Relaxed structures from a DFT study of a Ga dangling bond (backed by two As and one O) near the interface of Al2O3 on cation-terminated In0.5Ga0.5As(001)

They can include metastable forms and reference structures, such as a clean host or a free molecule. Learned potentials proposed many of the starting structures, and made any amorphous part.

A reaction's end (Al58As48Ga28H4In28O98), relaxed in r2SCAN:
264
Lattice="11.849 0 0 0 11.7451 0 0.4268 0.5867 31.418" pbc="T T T"
In 0.454 0.084 0.059
Ga 9.115 3.114 0.112
In 5.566 0.634 0.167
O 7.938 10.673 0.23
In 11.404 6.693 0.29
Ga 2.659 3.271 0.598
Ga 2.949 9.205 0.878
Ga 8.99 9.342 0.853
As 7.613 1.71 1.539
As 4.474 4.723 1.535
As 10.3 4.715 1.643
As 7.59 7.462 1.748
As 1.584 7.476 1.816
As 1.617 1.554 1.941
As 4.501 10.696 1.923
As 10.611 10.763 1.93
In 6.044 3.215 3.066
Ga 8.992 0.335 3.162
In 11.876 3.225 3.175
Ga 3.11 6.071 3.182
Ga 8.922 6.055 3.246
In 6.034 9.009 3.204
Ga 3.081 0.259 3.426
In 0.139 9.094 3.353
As 1.715 4.627 4.641
As 7.655 10.529 4.617
As 4.501 1.795 4.702
As 10.275 1.808 4.699
As 7.56 4.624 4.705
As 4.377 7.611 4.674
As 10.325 7.56 4.681
As 1.721 10.527 4.838
In 6.061 0.24 6.128
In 0.121 6.119 6.13
In 5.996 6.15 6.141
Ga 8.982 9.069 6.128
In 11.897 0.312 6.152
Ga 3.08 3.203 6.153
Ga 8.944 3.217 6.197
Ga 3.071 9.05 6.236
As 1.695 1.749 7.616
As 4.416 4.677 7.628
As 10.353 4.671 7.624
As 7.607 7.621 7.61
As 4.456 10.543 7.638
As 10.329 10.54 7.611
As 7.613 1.716 7.651
As 1.685 7.583 7.652
Ga 3.06 0.267 9.075
Ga 8.986 0.251 9.103
In 6.015 3.207 9.1
In 11.943 3.2 9.108
Ga 3.057 6.123 9.099
Ga 8.99 6.154 9.066
In 6.025 9.071 9.122
In 11.92 9.074 9.088
As 7.63 4.697 10.546
As 1.672 10.553 10.538
As 4.412 1.738 10.559
As 10.355 1.713 10.577
As 1.675 4.698 10.569
As 4.429 7.568 10.571
As 10.348 7.586 10.572
As 7.628 10.535 10.581
In 6.055 0.306 12.025
Ga 3.041 3.225 11.995
Ga 8.999 3.231 12.005
Ga 3.014 9.042 11.963
Ga 8.974 9.039 12.03
In 11.948 0.25 12.073
In 6.056 6.141 12.075
In 11.946 6.145 12.087
As 4.402 10.507 13.353
As 1.665 1.82 13.483
As 7.638 1.818 13.487
As 10.366 4.642 13.547
As 4.422 4.653 13.486
As 1.676 7.65 13.549
As 10.325 10.483 13.498
As 7.662 7.588 13.577
Ga 3.083 0.275 14.744
Ga 9 0.295 14.883
Ga 3.063 6.124 14.929
In 5.995 9.142 14.892
In 5.978 3.196 15.012
In 11.941 3.219 15.106
Ga 9.026 6.069 15.065
In 11.816 8.994 15.07
As 1.62 10.707 16.204
As 4.505 1.472 16.332
As 7.469 10.772 16.3
As 4.508 7.565 16.378
As 10.377 1.582 16.493
As 7.653 4.547 16.529
As 1.779 4.716 16.486
As 10.388 7.44 16.684
Ga 2.914 9.061 17.404
Ga 8.767 9.122 17.492
Ga 3.081 2.917 17.626
In 6.428 6.451 17.796
In 0.439 0.489 18.014
Ga 8.891 2.825 17.999
O 1.54 8.012 18.147
In 6.098 0.401 18.278
In 0.509 6.196 18.306
O 7.39 8.173 18.387
O 1.635 2.128 18.584
O 7.866 1.503 18.922
O 4.35 3.344 18.94
H 9.663 3.708 19.015
O 2.834 10.033 19.083
O 8.765 10.178 19.114
O 3.389 6.036 19.511
O 4.353 0.713 19.596
Al 1.376 8.997 19.583
O 5.748 10.262 19.671
O 0.754 4.628 19.761
Al 4.598 4.851 19.784
O 6.09 5.842 19.792
Al 7.242 9.308 19.757
O 11.524 9.343 19.827
O 11.684 11.769 19.946
Al 1.178 2.96 20.071
Al 10.214 10.647 20.12
Al 4.063 10.799 20.141
O 11.817 6.964 20.464
Al 4.403 2.259 20.571
Al 8.046 1.485 20.742
O 11.495 2.507 20.825
O 6.306 2.217 20.895
O 2.291 8.331 20.945
Al 3.129 6.826 20.999
O 9.606 0.498 21.11
O 2.628 2.938 21.09
Al 0.496 5.52 21.245
O 7.225 8.221 21.193
Al 11.035 8.344 21.329
O 4.782 4.037 21.372
Al 6.229 6.725 21.361
O 9.619 9.541 21.401
O 8.601 3.106 21.497
Al 11.455 0.845 21.62
O 3.218 10.63 21.795
Al 10.328 3.292 21.946
Al 6.745 3.701 21.905
O 7.38 11.94 21.917
O 2.157 5.669 21.992
O 4.583 6.942 21.99
O 4.339 1.212 22.165
O 10.997 4.916 22.229
O 1.274 0.933 22.381
Al 3.103 4.087 22.438
O 6.965 5.448 22.355
O 9.93 7.395 22.472
Al 8.527 8.559 22.491
O 0.363 9.055 22.515
Al 2.18 9.258 22.465
Al 6.021 1.107 22.603
Al 9.008 11.506 22.81
Al 2.904 12.123 22.805
O 10.891 11.447 23.02
O 11.034 2.338 23.266
O 6.561 2.712 23.358
Al 10.319 6.029 23.485
O 1.635 3.753 23.611
O 2.896 8.1 23.63
O 4.19 4.758 23.7
O 8.578 9.969 23.664
Al 1.063 2.067 23.788
Al 3.831 6.566 23.808
O 7.635 7.687 23.828
Al 11.826 10.225 23.811
O 8.866 1.168 23.97
Al 7.322 5.985 24.041
O 1.807 10.336 24.063
O 8.991 5.172 24.24
O 2.826 1.296 24.345
O 6.197 0.475 24.359
O 11.78 6.357 24.453
Al 7.358 1.792 24.613
Al 1.214 5.105 24.741
O 5.293 6.811 24.756
Al 10.339 1.696 24.919
Al 8.193 8.941 25.092
Al 2.412 8.985 25.091
O 12.118 1.452 25.234
O 11.04 9.553 25.232
Al 5.069 4.673 25.25
O 6.833 4.8 25.257
O 2.661 5.939 25.265
O 6.373 9.542 25.373
O 9.491 7.57 25.57
Al 8.575 4.154 25.728
Al 11.419 7.763 25.712
O 10.277 3.372 25.815
Al 6.106 11.226 25.82
Al 3.728 1.46 25.864
Al 5.407 8.17 25.905
O 4.661 3.028 25.963
O 7.865 2.533 26.079
O 1.261 8.306 26.214
O 3.738 8.777 26.205
O 9.785 0.512 26.302
O 1.071 4.3 26.325
O 4.597 11.79 26.51
O 8.605 9.721 26.681
Al 10.305 10.511 26.688
Al 0.765 1.041 26.838
O 4.557 5.349 26.928
Al 2.649 5.094 27.034
O 12.128 11.164 27.049
O 2.426 1.47 27.105
Al 11.462 3.671 27.126
O 11.155 6.563 27.075
Al 9.387 6.678 27.084
O 6.587 7.5 27.097
O 6.974 12.053 27.165
O 8.743 5.065 27.269
Al 8.48 1.27 27.391
Al 2.618 8.097 27.588
Al 4.896 3.637 27.739
O 11.601 2.069 27.891
O 1.949 6.449 27.998
Al 7.631 8.908 28.035
Al 5.619 6.339 28.136
O 3.137 3.777 28.222
O 10.816 9.469 28.206
Al 5.449 12.023 28.316
O 4.195 7.593 28.376
O 6.02 9.773 28.402
O 4.946 2.051 28.463
O 8.852 2.684 28.539
O 6.298 4.605 28.487
Al 12.133 6.217 28.472
O 8.858 7.511 28.481
Al 12.223 10.41 28.61
Al 3.121 1.89 28.732
Al 8.047 4.226 28.726
O 11.837 4.492 28.732
O 1.959 9.507 28.69
O 9.224 12.075 28.872
O 3.738 11.854 29.123
Al 10.574 1.417 29.238
Al 5.205 8.596 29.412
Al 9.971 8.525 29.468
O 8.404 9.561 29.538
O 6.202 7.146 29.742
O 11.438 7.203 29.69
O 11.77 11.768 29.706
H 3.663 5.328 29.793
Al 3.025 10.447 29.766
O 6.51 12.04 29.82
Al 8.087 11.225 29.941
O 1.821 2.088 29.951
Al 0.736 3.499 30.045
H 4.157 5.702 30.209
O 8.368 4.761 30.433
O 10.959 2.663 30.585
O 4.183 9.365 30.588
O 1.635 4.547 31.128
O 10.463 8.86 31.173
O 2.148 10.771 31.252
H 4.668 2.543 31.368
In 7.036 6.259 31.405

A reaction's end (Al58As48Ga28H4In28O98), relaxed in r2SCAN:
264
Lattice="11.849 0 0 0 11.7451 0 0.4268 0.5867 31.418" pbc="T T T"
In 6.548 5.647 0.017
In 0.475 0.118 0.06
Ga 9.1 3.132 0.111
O 7.918 10.592 0.124
Ga 2.623 3.363 0.253
In 11.45 6.574 0.265
In 6.177 0.044 0.479
Ga 2.925 9.17 0.857
Ga 9.008 9.273 0.853
As 4.411 4.737 1.516
As 7.696 1.784 1.698
As 10.265 4.708 1.676
As 1.694 1.678 1.825
As 1.57 7.458 1.823
As 7.557 7.476 1.754
As 10.581 10.775 1.895
As 4.44 10.63 2.011
In 0.064 3.22 3.135
In 5.956 3.259 3.081
Ga 3.131 6.081 3.19
Ga 9.07 0.362 3.253
Ga 8.901 6.077 3.254
In 6.021 8.969 3.293
In 0.113 9.104 3.319
Ga 3.03 0.358 3.395
As 1.714 4.637 4.639
As 7.665 10.54 4.635
As 4.486 1.802 4.724
As 10.347 1.837 4.742
As 7.544 4.628 4.702
As 4.361 7.59 4.737
As 10.322 7.572 4.682
As 1.714 10.548 4.792
In 6.063 0.247 6.139
In 0.121 6.128 6.124
Ga 8.985 9.074 6.141
In 11.925 0.305 6.181
Ga 3.064 3.221 6.164
Ga 8.948 3.23 6.195
In 6.002 6.136 6.179
Ga 3.055 9.083 6.231
As 1.702 1.758 7.639
As 10.35 4.688 7.625
As 1.677 7.603 7.648
As 7.609 7.629 7.624
As 10.332 10.546 7.622
As 4.447 10.558 7.644
As 7.615 1.73 7.652
As 4.407 4.675 7.651
Ga 3.064 0.281 9.094
Ga 8.985 0.261 9.106
In 6.015 3.209 9.112
In 11.934 3.211 9.111
Ga 3.049 6.141 9.1
Ga 8.991 6.164 9.077
In 6.017 9.08 9.124
In 11.916 9.079 9.101
As 1.67 10.562 10.546
As 4.416 1.745 10.576
As 10.351 1.722 10.582
As 1.669 4.71 10.569
As 7.63 4.705 10.553
As 4.425 7.578 10.575
As 10.345 7.593 10.585
As 7.624 10.544 10.581
In 6.058 0.31 12.037
Ga 3.037 3.238 11.998
Ga 8.997 3.239 12.011
Ga 8.969 9.049 12.034
Ga 3.011 9.05 11.968
In 11.945 0.259 12.077
In 6.054 6.15 12.077
In 11.945 6.151 12.095
As 4.4 10.512 13.358
As 1.662 1.83 13.484
As 7.638 1.826 13.494
As 4.419 4.663 13.489
As 10.321 10.493 13.502
As 10.363 4.648 13.553
As 7.658 7.597 13.58
As 1.673 7.659 13.553
Ga 3.08 0.283 14.744
Ga 8.999 0.304 14.889
Ga 3.061 6.134 14.932
In 5.992 9.148 14.898
In 5.975 3.204 15.013
In 11.938 3.225 15.111
Ga 9.023 6.077 15.067
In 11.813 9.003 15.072
As 1.616 10.716 16.205
As 4.503 1.478 16.33
As 7.467 10.779 16.302
As 4.504 7.573 16.382
As 10.375 1.588 16.499
As 7.651 4.553 16.529
As 1.778 4.724 16.485
As 10.385 7.447 16.685
Ga 2.908 9.069 17.405
Ga 8.767 9.129 17.494
Ga 3.079 2.923 17.622
In 6.427 6.458 17.792
In 0.437 0.494 18.02
Ga 8.886 2.832 18.002
O 1.534 8.019 18.146
In 6.094 0.407 18.278
In 0.506 6.202 18.303
O 7.388 8.179 18.386
O 1.63 2.138 18.577
O 7.862 1.509 18.923
O 4.35 3.346 18.935
H 9.655 3.718 19.018
O 2.826 10.039 19.084
O 8.762 10.184 19.117
O 3.383 6.035 19.504
O 4.347 0.716 19.595
Al 1.369 9.002 19.583
O 5.743 10.266 19.667
O 0.747 4.639 19.76
Al 4.596 4.853 19.778
O 6.086 5.846 19.786
Al 7.238 9.315 19.755
O 11.517 9.352 19.828
O 11.682 11.778 19.953
Al 1.172 2.97 20.064
Al 10.211 10.659 20.122
Al 4.058 10.802 20.14
O 11.815 6.975 20.467
Al 4.397 2.261 20.569
Al 8.037 1.489 20.744
O 11.489 2.517 20.813
O 6.298 2.218 20.894
O 2.288 8.334 20.942
Al 3.122 6.827 20.99
O 9.601 0.507 21.11
O 2.623 2.942 21.08
Al 0.486 5.528 21.245
O 7.221 8.227 21.19
Al 11.031 8.357 21.331
O 4.777 4.039 21.367
Al 6.225 6.729 21.354
O 9.616 9.56 21.408
O 8.592 3.111 21.497
Al 11.452 0.861 21.63
O 3.221 10.629 21.795
Al 10.321 3.298 21.938
Al 6.735 3.703 21.905
O 7.369 11.937 21.914
O 2.152 5.673 21.988
O 4.577 6.941 21.979
O 4.33 1.213 22.168
O 10.986 4.921 22.229
O 1.278 0.934 22.382
Al 3.097 4.089 22.428
O 6.954 5.453 22.354
O 9.921 7.405 22.462
Al 8.521 8.568 22.49
O 0.364 9.065 22.517
Al 2.183 9.259 22.464
Al 6.01 1.1 22.605
Al 9.006 11.503 22.8
Al 2.901 12.115 22.814
O 10.889 11.454 23.026
O 11.039 2.325 23.242
O 6.544 2.709 23.355
Al 10.303 6.043 23.483
O 1.633 3.754 23.599
O 2.909 8.108 23.628
O 4.187 4.755 23.692
O 8.576 9.977 23.666
Al 1.07 2.066 23.788
Al 3.835 6.566 23.797
O 7.631 7.7 23.826
Al 11.833 10.235 23.813
O 8.858 1.178 23.943
Al 7.292 6.002 24.043
O 1.819 10.342 24.064
O 8.974 5.188 24.235
O 6.191 0.469 24.375
O 2.825 1.291 24.356
O 11.78 6.371 24.43
Al 7.353 1.786 24.599
Al 1.207 5.114 24.718
O 5.314 6.819 24.72
Al 10.338 1.678 24.89
Al 8.199 8.949 25.091
Al 2.428 8.988 25.092
O 12.117 1.451 25.229
Al 5.067 4.642 25.233
O 6.825 4.789 25.243
O 2.655 5.948 25.242
O 11.046 9.562 25.232
O 6.377 9.553 25.387
O 9.498 7.571 25.547
Al 8.561 4.145 25.702
Al 11.429 7.776 25.698
O 10.26 3.357 25.771
Al 3.715 1.459 25.881
Al 5.422 8.165 25.885
Al 6.098 11.232 25.854
O 4.659 3.018 25.962
O 7.851 2.524 26.067
O 1.27 8.32 26.209
O 3.754 8.759 26.212
O 9.769 0.498 26.264
O 1.056 4.307 26.299
O 4.593 11.805 26.546
O 8.612 9.703 26.692
Al 10.306 10.508 26.696
Al 0.761 1.048 26.838
O 4.557 5.359 26.891
Al 2.643 5.11 27.006
O 11.165 6.569 27.042
Al 9.401 6.652 27.047
O 2.416 1.491 27.123
Al 11.439 3.664 27.08
O 6.594 7.472 27.072
O 12.116 11.175 27.063
O 8.754 5.039 27.249
O 6.965 12.056 27.209
Al 8.481 1.276 27.362
Al 2.622 8.098 27.593
Al 4.882 3.665 27.724
O 11.564 2.067 27.863
O 1.941 6.452 27.976
Al 7.648 8.833 28.029
Al 5.622 6.332 28.117
O 3.126 3.811 28.189
O 10.838 9.449 28.21
Al 12.129 6.203 28.439
O 4.186 7.556 28.403
O 6.07 9.707 28.43
Al 5.435 12.104 28.364
O 4.938 2.1 28.486
O 8.821 2.661 28.538
O 6.297 4.617 28.457
O 8.882 7.459 28.46
Al 12.227 10.414 28.621
Al 8.043 4.222 28.719
O 11.759 4.494 28.675
O 1.978 9.526 28.687
Al 3.092 1.967 28.759
O 9.253 12.042 28.81
Al 10.569 1.411 29.223
O 3.725 11.912 29.151
Al 5.209 8.564 29.426
Al 10.008 8.467 29.46
O 8.449 9.492 29.518
O 6.204 7.114 29.739
O 11.45 7.176 29.673
O 11.762 11.772 29.72
Al 3.039 10.478 29.762
Al 8.095 11.151 29.785
O 6.534 12.007 29.844
O 1.718 2.146 29.91
Al 0.627 3.544 30.021
H 5.977 2.845 30.378
O 8.362 4.762 30.433
O 10.893 2.676 30.568
H 4.011 3.342 30.621
O 4.194 9.382 30.581
H 6.426 3.097 30.922
O 1.439 4.684 31.077
O 10.476 8.798 31.181
O 2.151 10.781 31.249

A reaction's end (Al58As48Ga28H4In28O98), relaxed in r2SCAN:
264
Lattice="11.849 0 0 0 11.7451 0 0.4268 0.5867 31.418" pbc="T T T"
In 6.549 5.648 0.018
In 0.478 0.117 0.062
Ga 9.099 3.131 0.111
O 7.92 10.592 0.125
Ga 2.623 3.364 0.251
In 11.452 6.572 0.265
In 6.179 0.042 0.481
Ga 2.927 9.169 0.858
Ga 9.01 9.272 0.854
As 4.412 4.737 1.516
As 7.697 1.784 1.699
As 10.265 4.708 1.676
As 1.696 1.68 1.826
As 1.571 7.457 1.823
As 7.557 7.476 1.756
As 10.583 10.775 1.896
As 4.442 10.63 2.013
In 0.065 3.221 3.136
In 5.957 3.26 3.081
Ga 3.133 6.081 3.19
Ga 9.072 0.362 3.254
Ga 8.903 6.078 3.255
In 6.023 8.969 3.295
In 0.115 9.104 3.32
Ga 3.031 0.359 3.396
As 1.716 4.638 4.639
As 7.667 10.541 4.636
As 4.488 1.803 4.724
As 10.348 1.839 4.742
As 7.545 4.629 4.702
As 4.361 7.591 4.738
As 10.323 7.573 4.683
As 1.715 10.549 4.793
In 6.064 0.248 6.14
In 0.123 6.128 6.125
Ga 8.986 9.075 6.142
In 11.926 0.306 6.181
Ga 3.065 3.222 6.165
Ga 8.948 3.231 6.196
In 6.003 6.137 6.18
Ga 3.056 9.085 6.232
As 1.702 1.76 7.64
As 10.351 4.69 7.626
As 1.678 7.605 7.649
As 7.61 7.631 7.625
As 10.333 10.547 7.623
As 4.448 10.56 7.645
As 7.616 1.731 7.653
As 4.408 4.677 7.652
Ga 3.064 0.283 9.094
Ga 8.985 0.263 9.106
In 6.016 3.211 9.113
In 11.935 3.212 9.111
Ga 3.05 6.143 9.101
Ga 8.992 6.166 9.078
In 6.017 9.082 9.125
In 11.917 9.08 9.102
As 1.67 10.564 10.546
As 4.416 1.748 10.577
As 10.352 1.725 10.583
As 1.669 4.712 10.57
As 7.63 4.707 10.554
As 4.425 7.581 10.576
As 10.346 7.595 10.585
As 7.624 10.546 10.582
In 6.058 0.313 12.037
Ga 3.037 3.24 11.999
Ga 8.997 3.241 12.011
Ga 3.011 9.053 11.969
Ga 8.968 9.051 12.035
In 11.945 0.261 12.078
In 6.054 6.152 12.078
In 11.945 6.153 12.096
As 4.4 10.515 13.359
As 1.662 1.832 13.485
As 7.638 1.828 13.494
As 4.419 4.665 13.49
As 10.32 10.495 13.502
As 10.363 4.65 13.554
As 7.658 7.599 13.581
As 1.673 7.662 13.554
Ga 3.08 0.285 14.745
Ga 8.999 0.306 14.89
Ga 3.06 6.136 14.932
In 5.992 9.151 14.899
In 5.974 3.207 15.013
In 11.938 3.227 15.112
Ga 9.023 6.079 15.068
In 11.813 9.005 15.073
As 1.616 10.718 16.206
As 4.503 1.481 16.331
As 7.467 10.781 16.303
As 4.504 7.576 16.382
As 10.375 1.591 16.5
As 7.651 4.555 16.53
As 1.777 4.726 16.487
As 10.385 7.449 16.685
Ga 2.908 9.071 17.406
Ga 8.766 9.131 17.494
Ga 3.079 2.925 17.623
In 6.426 6.46 17.793
In 0.436 0.496 18.02
Ga 8.885 2.834 18.003
O 1.534 8.021 18.147
In 6.093 0.409 18.279
In 0.505 6.204 18.305
O 7.388 8.181 18.387
O 1.63 2.139 18.578
O 7.862 1.51 18.924
O 4.35 3.346 18.936
H 9.652 3.719 19.02
O 2.827 10.04 19.085
O 8.762 10.185 19.117
O 3.383 6.036 19.504
O 4.348 0.717 19.596
Al 1.369 9.004 19.584
O 5.743 10.267 19.668
O 0.747 4.64 19.761
Al 4.596 4.854 19.779
O 6.086 5.847 19.787
Al 7.238 9.316 19.756
O 11.518 9.353 19.829
O 11.683 11.779 19.954
Al 1.172 2.971 20.065
Al 10.211 10.66 20.122
Al 4.059 10.803 20.141
O 11.814 6.975 20.467
Al 4.398 2.262 20.57
Al 8.037 1.49 20.745
O 11.489 2.517 20.814
O 6.298 2.219 20.895
O 2.288 8.334 20.942
Al 3.122 6.827 20.991
O 9.601 0.507 21.111
O 2.623 2.943 21.081
Al 0.485 5.528 21.246
O 7.221 8.227 21.191
Al 11.031 8.357 21.331
O 4.777 4.04 21.368
Al 6.225 6.729 21.355
O 9.616 9.56 21.409
O 8.592 3.112 21.498
Al 11.452 0.862 21.63
O 3.221 10.63 21.796
Al 10.321 3.299 21.939
Al 6.735 3.704 21.906
O 7.369 11.938 21.915
O 2.151 5.674 21.989
O 4.577 6.941 21.979
O 4.33 1.213 22.169
O 10.986 4.922 22.23
O 1.278 0.934 22.383
Al 3.097 4.09 22.429
O 6.953 5.454 22.355
O 9.921 7.406 22.463
Al 8.521 8.569 22.49
O 0.365 9.065 22.517
Al 2.183 9.26 22.464
Al 6.01 1.1 22.607
Al 9.006 11.504 22.8
Al 2.901 12.115 22.815
O 10.889 11.454 23.026
O 11.039 2.326 23.243
O 6.544 2.709 23.356
Al 10.303 6.043 23.484
O 1.633 3.754 23.6
O 2.909 8.109 23.628
O 4.187 4.756 23.693
O 8.577 9.977 23.666
Al 1.07 2.067 23.788
Al 3.835 6.567 23.797
O 7.632 7.701 23.827
Al 11.833 10.236 23.813
O 8.859 1.178 23.943
Al 7.291 6.003 24.044
O 1.819 10.342 24.064
O 8.974 5.189 24.236
O 6.191 0.47 24.377
O 2.825 1.291 24.357
O 11.78 6.371 24.43
Al 7.354 1.787 24.599
Al 1.207 5.115 24.719
O 5.315 6.82 24.72
Al 10.338 1.679 24.892
Al 8.2 8.95 25.092
Al 2.429 8.988 25.092
O 12.117 1.452 25.23
Al 5.068 4.641 25.233
O 6.825 4.789 25.244
O 2.655 5.949 25.243
O 11.046 9.562 25.233
O 6.378 9.554 25.387
O 9.498 7.572 25.547
Al 8.561 4.145 25.703
Al 11.429 7.777 25.698
O 10.26 3.358 25.772
Al 3.716 1.459 25.882
Al 5.423 8.165 25.885
Al 6.1 11.232 25.856
O 4.659 3.018 25.962
O 7.852 2.525 26.067
O 1.271 8.32 26.21
O 3.754 8.759 26.212
O 9.769 0.499 26.266
O 1.056 4.308 26.3
O 4.595 11.805 26.548
O 8.613 9.704 26.692
Al 10.307 10.509 26.697
Al 0.762 1.048 26.839
O 4.557 5.36 26.89
Al 2.643 5.11 27.006
O 11.165 6.57 27.042
Al 9.401 6.653 27.048
O 2.417 1.491 27.124
Al 11.44 3.664 27.08
O 6.595 7.473 27.073
O 12.117 11.175 27.063
O 8.753 5.041 27.249
O 6.966 12.057 27.211
Al 8.481 1.279 27.364
Al 2.623 8.098 27.594
Al 4.882 3.665 27.724
O 11.565 2.067 27.864
O 1.941 6.452 27.976
Al 7.649 8.835 28.029
Al 5.622 6.333 28.117
O 3.127 3.812 28.189
O 10.839 9.449 28.211
Al 12.13 6.204 28.439
O 4.187 7.557 28.404
O 6.071 9.708 28.431
Al 5.437 12.103 28.365
O 4.939 2.1 28.484
O 8.815 2.663 28.538
O 6.296 4.619 28.457
O 8.883 7.46 28.461
Al 12.229 10.413 28.62
Al 8.042 4.225 28.72
O 11.759 4.495 28.676
O 1.98 9.527 28.687
Al 3.093 1.968 28.76
O 9.255 12.045 28.812
Al 10.576 1.407 29.226
O 3.727 11.912 29.153
Al 5.21 8.565 29.426
Al 10.009 8.468 29.46
O 8.451 9.493 29.518
O 6.206 7.115 29.74
O 11.452 7.178 29.673
O 11.767 11.77 29.721
Al 3.041 10.478 29.764
Al 8.097 11.152 29.786
O 6.536 12.008 29.846
O 1.72 2.147 29.912
Al 0.627 3.544 30.022
H 5.979 2.841 30.379
O 8.361 4.764 30.433
O 10.894 2.675 30.569
H 4.01 3.347 30.616
O 4.196 9.382 30.582
H 6.425 3.095 30.924
O 1.438 4.686 31.077
O 10.476 8.797 31.182
O 2.153 10.781 31.251
